Relaxed structures: I4/mmm ZrH2(101) on P63/mmc Ru(10-10)

7 cells of ZrH2(101) on 6 of Ru(10-10), with [31-3] along [0001]; the film is strained by +1.6% and −2.1% in the plane and +0.2% along its normal. The learned potential PET-MAD placed the film on the substrate, for up to three pairs of terminations. DFT then relaxed up to 6 Å on each side of the interface, with the rest of the substrate held and the rest of the film rigid, and the same atoms of each slab alone.

The interface (56 H, 60 Ru and 28 Zr atoms), relaxed in r2SCAN+rVV10:
144
Lattice="0 8.5338 0 -8.0975 -4.2669 0 0 0 34.56" pbc="T T F"
Ru -8.097 -1.071 6.59
Ru -5.397 -1.071 6.59
Ru -2.698 -1.071 6.59
Ru -8.097 3.196 6.59
Ru -5.397 3.196 6.59
Ru -2.698 3.196 6.59
Ru -6.746 -3.204 7.252
Ru -6.746 1.063 7.252
Ru -4.047 1.063 7.252
Ru -1.348 1.063 7.252
Ru -4.047 5.33 7.252
Ru -1.348 5.33 7.252
Ru -6.749 -1.068 8.776
Ru -4.05 -1.068 8.776
Ru -6.749 3.199 8.776
Ru -4.05 3.199 8.776
Ru -1.35 3.199 8.776
Ru -1.35 7.466 8.776
Ru -5.399 1.065 9.545
Ru -2.699 1.065 9.545
Ru 0 1.065 9.545
Ru -5.399 5.332 9.545
Ru -2.699 5.332 9.545
Ru 0 5.332 9.545
Ru -5.399 -1.067 11.13
Ru -2.7 -1.067 11.13
Ru -5.399 3.2 11.13
Ru -2.7 3.2 11.13
Ru -0.001 3.2 11.13
Ru -0.001 7.466 11.13
Ru -6.75 -3.199 11.895
Ru -6.748 1.061 11.891
Ru -4.052 1.076 11.902
Ru -1.355 1.077 11.888
Ru -4.052 5.324 11.897
Ru -1.346 5.325 11.886
Ru -1.356 7.468 13.429
Ru -6.742 -1.059 13.496
Ru -4.059 -1.053 13.461
Ru -6.738 3.176 13.464
Ru -4.05 3.189 13.522
Ru -1.353 3.21 13.485
Ru -2.682 1.072 14.214
Ru -0.001 1.073 14.18
Ru -5.403 5.334 14.225
Ru -2.707 5.327 14.22
Ru -0.013 5.33 14.201
Ru -5.398 1.069 14.267
Ru -2.728 -1.029 15.69
Ru -8.057 3.162 15.681
Ru -5.411 -1.037 15.767
Ru -5.395 3.185 15.819
Ru -0.028 3.195 15.805
Ru -2.675 3.209 15.853
Ru -6.748 -3.245 16.428
Ru -1.306 0.936 16.504
Ru -4.067 5.417 16.464
Ru -1.388 5.488 16.485
Ru -6.8 1.008 16.6
Ru -4.007 1.075 16.586
H -8.076 -3.112 17.8
H -5.716 2.903 18.012
H -1.149 6.433 18.025
H -6.911 0.011 18.099
H -2.307 3.503 18.068
H -4.509 5.956 18.099
H -3.536 0.605 18.231
Zr -2.974 -1.305 18.503
Zr -7.636 3.436 18.465
Zr -6.417 -1.926 18.633
Zr -4.192 4.027 18.681
Zr -0.722 4.618 18.826
Zr -5.386 1.131 18.922
Zr -1.919 1.714 18.851
H -6.107 4.666 19.425
H -4.844 -0.81 19.451
H -1.392 -0.242 19.456
H -7.297 1.647 19.544
H -0.216 2.755 19.484
H -2.618 5.29 19.474
H -3.773 2.236 19.574
H -6.427 -2.073 20.796
H -2.968 -1.456 20.771
H -7.621 3.416 20.772
H -4.14 4.045 20.832
H -1.79 1.581 20.928
H -0.662 4.644 20.916
H -5.278 0.982 20.975
Zr -4.838 -0.921 21.549
Zr -1.388 -0.311 21.523
Zr -6.034 4.579 21.5
Zr -2.562 5.206 21.532
Zr -7.192 1.576 21.581
Zr -3.706 2.189 21.611
Zr -0.205 2.757 21.572
H -7.899 -3.428 22.246
H -4.445 5.712 22.243
H -6.721 -0.362 22.265
H -3.267 0.242 22.255
H -5.593 2.697 22.273
H -2.092 3.304 22.274
H -0.977 6.334 22.261
H -4.746 -1.091 23.634
H -1.276 -0.481 23.634
H -7.059 1.347 23.634
H -3.589 1.957 23.634
H -0.119 2.566 23.634
H -5.903 4.395 23.634
H -2.432 5.004 23.634
Zr -7.792 -3.605 24.321
Zr -6.635 -0.557 24.321
Zr -3.165 0.052 24.321
Zr -5.479 2.49 24.321
Zr -2.008 3.1 24.321
Zr -4.322 5.538 24.321
Zr -0.852 6.148 24.321
H -6.199 -2.473 25.08
H -5.042 0.575 25.08
H -1.571 1.184 25.08
H -7.355 3.013 25.08
H -3.885 3.623 25.08
H -0.415 4.232 25.08
H -2.728 6.671 25.08
H -7.641 -3.844 26.454
H -6.485 -0.796 26.454
H -3.014 -0.187 26.454
H -5.328 2.251 26.454
H -1.858 2.861 26.454
H -4.171 5.299 26.454
H -0.701 5.909 26.454
Zr -6.05 -2.712 27.105
Zr -4.893 0.336 27.105
Zr -1.423 0.945 27.105
Zr -7.207 2.774 27.105
Zr -3.736 3.384 27.105
Zr -0.266 3.993 27.105
Zr -2.58 6.431 27.105
H -7.958 -2.138 27.972
H -4.488 -1.528 27.972
H -6.801 0.91 27.972
H -3.331 1.52 27.972
H -5.645 3.958 27.972
H -2.174 4.567 27.972
H -1.018 7.615 27.972

The strained slab of I4/mmm ZrH2(101) alone (56 H and 28 Zr atoms), relaxed in r2SCAN+rVV10:
84
Lattice="0 8.5338 0 -8.0975 -4.2669 0 0 0 23.04" pbc="T T F"
H -4.783 -2.278 6.521
H -7.096 0.161 6.521
H -3.626 0.77 6.521
H -0.155 1.38 6.521
H -5.939 3.208 6.521
H -2.469 3.818 6.521
H -1.312 6.866 6.521
Zr -6.685 -1.697 7.388
Zr -3.214 -1.088 7.388
Zr -5.528 1.351 7.388
Zr -2.058 1.96 7.388
Zr -7.841 3.789 7.388
Zr -4.371 4.398 7.388
Zr -0.901 5.008 7.388
H -5.092 -0.564 8.021
H -1.622 0.045 8.021
H -7.406 1.874 8.021
H -3.935 2.483 8.021
H -0.465 3.093 8.021
H -6.249 4.922 8.021
H -2.779 5.531 8.021
H -6.545 -1.922 9.395
H -3.075 -1.312 9.395
H -5.389 1.126 9.395
H -1.918 1.735 9.395
H -7.702 3.564 9.395
H -4.232 4.173 9.395
H -0.762 4.783 9.395
Zr -4.946 -0.795 10.138
Zr -1.476 -0.185 10.138
Zr -7.26 1.643 10.138
Zr -3.789 2.253 10.138
Zr -0.319 2.862 10.138
Zr -6.103 4.691 10.138
Zr -2.632 5.301 10.138
H -7.983 -3.313 10.826
H -6.827 -0.266 10.826
H -3.356 0.344 10.826
H -5.67 2.782 10.826
H -2.2 3.392 10.826
H -4.513 5.83 10.826
H -1.043 6.439 10.826
H -4.766 -1.042 12.191
H -1.296 -0.432 12.191
H -7.08 1.397 12.191
H -3.609 2.006 12.191
H -0.139 2.616 12.191
H -5.923 4.444 12.191
H -2.452 5.054 12.191
Zr -7.812 -3.556 12.878
Zr -6.656 -0.508 12.878
Zr -3.185 0.102 12.878
Zr -5.499 2.54 12.878
Zr -2.028 3.149 12.878
Zr -4.342 5.588 12.878
Zr -0.872 6.197 12.878
H -6.219 -2.423 13.637
H -5.062 0.624 13.637
H -1.591 1.234 13.637
H -7.375 3.063 13.637
H -3.905 3.672 13.637
H -0.435 4.282 13.637
H -2.748 6.72 13.637
H -7.662 -3.795 15.012
H -6.505 -0.747 15.012
H -3.035 -0.138 15.012
H -5.348 2.301 15.012
H -1.878 2.91 15.012
H -4.191 5.348 15.012
H -0.721 5.958 15.012
Zr -6.07 -2.663 15.662
Zr -4.913 0.385 15.662
Zr -1.443 0.995 15.662
Zr -7.227 2.823 15.662
Zr -3.757 3.433 15.662
Zr -0.286 4.043 15.662
Zr -2.6 6.481 15.662
H -7.978 -2.088 16.529
H -4.508 -1.479 16.529
H -6.822 0.959 16.529
H -3.351 1.569 16.529
H -5.665 4.007 16.529
H -2.194 4.617 16.529
H -1.038 7.665 16.529
